Relaxed surfaces of Sr4PdBi8 (Pmm2)

Miller indices refer to the conventional cell with roughly a = 4.8 Å, b = 5.0 Å, c = 18.2 Å. A slab's termination, or an adsorbate's site, needn't be the most stable one. Unless it was free, the lattice is the bulk crystal's, which may come from another functional.

A (113) slab (24 Bi, 3 Pd and 12 Sr atoms), relaxed in RPBE with the first 13 atoms held:
39
Lattice="6.9541 0 0 3.02 21.2274 0 0 0 22.8241" pbc="T T F"
Bi 3.629 8.356 10.726
Sr 5.444 5.215 10.95
Bi 5.139 19.451 10.997
Bi 3.782 1.912 11.082
Sr 6.954 16.098 11.101
Bi 0.305 2.138 11.21
Bi 1.967 5.618 11.177
Bi 5.292 12.88 11.282
Bi 8.769 12.881 11.282
Sr 8.616 20.071 11.347
Sr 7.106 9.488 11.364
Bi 3.477 16.664 11.42
Pd 3.629 10.79 12.098
Bi 6.928 9.996 7.505
Bi 8.526 20.88 7.848
Sr 1.585 6.937 8.049
Bi 5.07 7.568 8.056
Bi 7.169 3.312 8.207
Bi 8.806 14.286 8.187
Sr 3.23 17.712 8.189
Sr 2.117 0.379 8.26
Bi 6.737 18.361 8.309
Bi 3.231 3.83 8.371
Sr 3.557 11.032 8.497
Bi 4.987 14.345 8.451
Pd 7.071 12.278 9.1
Bi 0.883 0.185 13.873
Sr 2.087 3.557 14.014
Bi 3.92 0.634 14.081
Bi 7.464 6.584 14.061
Sr 3.903 7.847 14.128
Bi 8.939 17.722 14.086
Sr 3.513 14.397 14.166
Sr 5.488 18.336 14.244
Bi 5.576 4.118 14.291
Pd 6.896 9.214 14.378
Bi 1.98 11.114 14.38
Bi 5.13 11.285 14.531
Bi 7.112 15.209 14.507

A (113) slab (24 Bi, 3 Pd and 12 Sr atoms), relaxed in RPBE with the first 25 atoms held:
39
Lattice="6.9541 0 0 3.02 21.2274 0 0 0 22.8241" pbc="T T F"
Bi 6.928 9.996 6.255
Bi 8.526 20.88 6.598
Sr 1.585 6.937 6.799
Bi 5.07 7.568 6.806
Bi 8.806 14.286 6.937
Sr 3.23 17.712 6.939
Sr 2.117 0.379 7.01
Bi 7.169 3.312 6.957
Bi 3.231 3.83 7.121
Bi 6.737 18.361 7.059
Sr 3.557 11.032 7.247
Bi 4.987 14.345 7.201
Pd 7.071 12.278 7.85
Bi 3.629 8.356 9.476
Sr 5.444 5.215 9.7
Bi 5.139 19.451 9.747
Bi 3.782 1.912 9.832
Bi 1.967 5.618 9.927
Sr 6.954 16.098 9.851
Bi 0.305 2.138 9.96
Bi 5.292 12.88 10.032
Bi 8.769 12.881 10.032
Sr 7.106 9.488 10.114
Sr 8.616 20.071 10.097
Bi 3.477 16.664 10.17
Pd 3.603 10.833 10.773
Bi 0.883 0.183 12.621
Bi 3.921 0.628 12.83
Sr 2.081 3.552 12.763
Bi 7.467 6.58 12.817
Bi 8.937 17.72 12.837
Sr 3.909 7.83 12.871
Sr 3.509 14.392 12.915
Bi 5.567 4.125 13.042
Sr 5.485 18.331 12.995
Pd 6.896 9.206 13.124
Bi 1.994 11.092 13.109
Bi 5.131 11.277 13.232
Bi 7.111 15.208 13.259

A (113) slab with H added as an adsorbate (24 Bi, 1 H, 3 Pd and 12 Sr atoms), relaxed in RPBE with the first 23 atoms held:
40
Lattice="6.9541 0 0 3.02 21.2274 0 0 0 22.8241" pbc="T T F"
Bi 5.13 11.285 7.043
Bi 7.112 15.209 7.068
Pd 6.896 9.214 7.197
Bi 1.98 11.114 7.194
Bi 5.576 4.118 7.283
Sr 5.488 18.336 7.33
Sr 3.903 7.847 7.446
Sr 3.513 14.397 7.408
Bi 3.92 0.634 7.494
Bi 7.464 6.584 7.513
Bi 8.939 17.722 7.488
Sr 2.087 3.557 7.56
Bi 0.883 0.185 7.701
Pd 3.629 10.79 9.476
Sr 7.106 9.488 10.21
Bi 3.477 16.664 10.154
Sr 8.616 20.071 10.227
Bi 5.292 12.88 10.292
Bi 8.769 12.881 10.292
Bi 0.305 2.138 10.364
Bi 1.967 5.618 10.397
Bi 3.782 1.912 10.492
Sr 6.954 16.098 10.473
Bi 5.122 19.404 10.534
Sr 5.45 5.229 10.633
Bi 3.592 8.34 10.849
Pd 7.064 11.934 12.526
H 7.818 10.442 12.668
Sr 3.545 11.013 13.063
Bi 3.249 3.808 13.184
Bi 8.867 14.193 13.247
Bi 5.086 14.259 13.154
Sr 2.089 0.358 13.274
Bi 6.715 18.349 13.257
Bi 7.18 3.302 13.382
Sr 3.205 17.676 13.378
Sr 1.498 6.854 13.531
Bi 4.991 7.406 13.515
Bi 8.492 20.857 13.726
Bi 6.693 9.887 14.476

A (113) slab with H added as an adsorbate (24 Bi, 1 H, 3 Pd and 12 Sr atoms), relaxed in RPBE with the first 25 atoms held:
40
Lattice="6.9541 0 0 3.02 21.2274 0 0 0 22.8241" pbc="T T F"
Bi 6.928 9.996 6.255
Bi 8.526 20.88 6.598
Sr 1.585 6.937 6.799
Bi 5.07 7.568 6.806
Bi 8.806 14.286 6.937
Sr 3.23 17.712 6.939
Sr 2.117 0.379 7.01
Bi 7.169 3.312 6.957
Bi 3.231 3.83 7.121
Bi 6.737 18.361 7.059
Sr 3.557 11.032 7.247
Bi 4.987 14.345 7.201
Pd 7.071 12.278 7.85
Bi 3.629 8.356 9.476
Sr 5.444 5.215 9.7
Bi 5.139 19.451 9.747
Bi 3.782 1.912 9.832
Bi 1.967 5.618 9.927
Sr 6.954 16.098 9.851
Bi 0.305 2.138 9.96
Bi 5.292 12.88 10.032
Bi 8.769 12.881 10.032
Sr 7.106 9.488 10.114
Sr 8.616 20.071 10.097
Bi 3.477 16.664 10.17
Pd 3.615 10.825 10.775
H 4.638 4.171 11.935
Bi 0.806 0.234 12.6
Sr 1.999 3.636 12.73
Bi 7.389 6.732 12.714
Bi 3.819 0.7 12.842
Bi 8.931 17.779 12.827
Sr 3.857 8.001 12.944
Sr 3.508 14.487 12.935
Sr 5.482 18.402 12.999
Bi 1.985 11.254 13.093
Pd 6.947 9.361 13.161
Bi 5.121 11.381 13.221
Bi 7.093 15.289 13.28
Bi 5.392 4.501 13.635
